Relaxed point defects in Ba3Sr4O7 (R-3m)

Each is one defect in a periodic cell, named by the atoms that it adds and removes. Nearby atoms may have rearranged, and its site needn't be the most stable one. Unless it was free, the lattice is the bulk crystal's, which may come from another functional.

One O vacancy (Ba27O62Sr36), relaxed in r2SCAN:
125
Lattice="5.6345 9.7593 0 -16.9035 -9.7593 0 -9.3909 -5.4218 21.6095" pbc="T T T"
Ba -11.269 -6.506 0
Ba -9.39 -3.252 0.001
Ba -5.635 -3.253 0.001
Ba -7.513 -0.001 -0.001
Ba -3.757 0 0
Ba 0.001 0 -0.001
Ba -1.877 3.253 0.001
Ba 1.877 3.253 -0.001
Ba 3.757 6.506 0
O -1.878 -1.084 1.649
O -13.147 -7.59 1.65
O -11.268 -4.338 1.652
O -7.512 -4.337 1.656
O -9.389 -1.085 1.652
O -5.636 -1.085 1.651
O -3.756 2.17 1.652
O 0 2.17 1.652
O 1.877 5.421 1.651
Sr -15.023 -8.673 3.105
Sr -13.147 -5.424 3.104
Sr -9.387 -5.42 3.112
Sr -11.268 -2.169 3.106
Sr -7.512 -2.173 3.112
Sr -3.756 -2.169 3.105
Sr -5.636 1.086 3.104
Sr -1.878 1.085 3.106
Sr -0.003 4.34 3.112
O -16.903 -9.759 4.557
O -15.022 -6.508 4.563
O -11.272 -6.508 4.563
O -13.147 -3.253 4.557
O -9.391 -3.252 4.568
O -5.633 -3.252 4.568
O -7.512 0.004 4.563
O -3.756 0 4.557
O -1.878 3.252 4.568
Ba -18.781 -10.843 6.214
Ba -16.896 -7.593 6.206
Ba -13.146 -7.59 6.232
Ba -15.019 -4.341 6.206
Ba -11.275 -4.341 6.206
Ba -7.513 -4.337 6.249
Ba -9.39 -1.077 6.206
Ba -5.634 -1.077 6.206
Ba -3.762 2.166 6.206
O -15.027 -8.676 7.878
O -13.147 -5.419 7.878
O -9.41 -5.433 7.858
O -11.277 -2.165 7.871
O -3.749 -2.164 7.871
O -7.513 -2.147 7.858
O -5.633 1.083 7.878
O -1.878 1.076 7.871
O 0.019 4.326 7.858
Sr -16.902 -9.758 9.342
Sr -15.028 -6.505 9.336
Sr -11.266 -6.505 9.337
Sr -13.148 -3.256 9.342
Sr -9.461 -3.213 9.298
Sr -5.565 -3.213 9.296
Sr -7.513 -0.003 9.336
Sr -3.759 0.001 9.342
Sr -1.878 3.172 9.298
O -18.782 -10.844 10.801
O -16.894 -7.607 10.805
O -13.147 -7.591 10.808
O -15.007 -4.337 10.804
O -11.288 -4.337 10.805
O -9.4 -1.068 10.805
O -5.625 -1.068 10.804
O -3.766 2.153 10.805
Sr -20.663 -11.93 12.272
Sr -18.782 -8.672 12.273
Sr -15.027 -8.676 12.267
Sr -16.833 -5.462 12.312
Sr -9.46 -5.462 12.314
Sr -13.147 -5.419 12.267
Sr -11.267 -2.17 12.273
Sr -7.513 -2.088 12.312
Sr -5.632 1.083 12.267
O -20.662 -9.758 13.732
O -16.902 -9.758 13.732
O -15.018 -6.51 13.738
O -11.277 -6.511 13.738
O -13.147 -3.255 13.732
O -7.513 0.009 13.738
O -22.519 -13.001 13.751
O -18.782 -6.528 13.752
O -9.41 -3.242 13.752
Ba -18.783 -10.844 15.378
Ba -16.905 -7.598 15.403
Ba -13.148 -7.591 15.395
Ba -15.02 -4.334 15.403
Ba -11.276 -4.334 15.403
Ba -7.513 -4.337 15.36
Ba -9.398 -1.082 15.403
Ba -5.629 -1.081 15.403
Ba -3.756 2.161 15.403
O -20.657 -11.926 17.046
O -18.782 -8.678 17.046
O -16.903 -5.422 17.041
O -9.392 -5.423 17.042
O -11.272 -2.167 17.046
O -7.513 -2.168 17.041
O -15.026 -8.675 17.053
O -13.147 -5.422 17.053
O -5.634 1.084 17.053
Sr -22.542 -13.015 18.498
Sr -20.658 -9.761 18.505
Sr -16.906 -9.761 18.505
Sr -18.782 -6.502 18.497
Sr -15.026 -6.506 18.504
Sr -11.269 -6.506 18.504
Sr -13.147 -3.251 18.505
Sr -9.388 -3.256 18.497
Sr -7.513 0 18.504
O -24.417 -14.097 19.954
O -22.539 -10.845 19.957
O -18.782 -10.844 19.959
O -20.659 -7.59 19.958
O -16.905 -7.59 19.957
O -13.148 -7.591 19.96
O -15.027 -4.337 19.957
O -11.268 -4.337 19.958
O -9.391 -1.086 19.957
